Relaxed structures from a DFT study of Nb12O29 (C2/m)

They can include metastable forms and reference structures, such as a clean host or a free molecule. Learned potentials proposed many of the starting structures, and made any amorphous part.

A crystal (Nb12O29), relaxed in rev-vdW-DF2:
{"group": "C2/m", "cell": {"a": 20.877, "b": 3.827, "c": 15.802, "beta": 113.1}, "sites": [["Nb", "4i", 0.0388, 0, 0.631], ["Nb", "4i", 0.0669, 0, 0.101], ["Nb", "4i", 0.1192, 0, 0.9035], ["Nb", "4i", 0.1446, 0, 0.3704], ["Nb", "4i", 0.1984, 0.5, 0.0994], ["Nb", "4i", 0.2231, 0, 0.6326], ["O", "2c", 0, 0, 0.5], ["O", "4i", 0.0312, 0, 0.9385], ["O", "4i", 0.0452, 0.5, 0.649], ["O", "4i", 0.0562, 0, 0.3666], ["O", "4i", 0.077, 0, 0.7827], ["O", "4i", 0.0865, 0.5, 0.0864], ["O", "4i", 0.0997, 0, 0.2237], ["O", "4i", 0.1334, 0.5, 0.9437], ["O", "4i", 0.1376, 0, 0.6392], ["O", "4i", 0.1658, 0, 0.0726], ["O", "4i", 0.1667, 0.5, 0.3609], ["O", "4i", 0.1892, 0, 0.5013], ["O", "4i", 0.2185, 0, 0.9166], ["O", "4i", 0.2294, 0.5, 0.2226], ["O", "4i", 0.249, 0, 0.359]]}
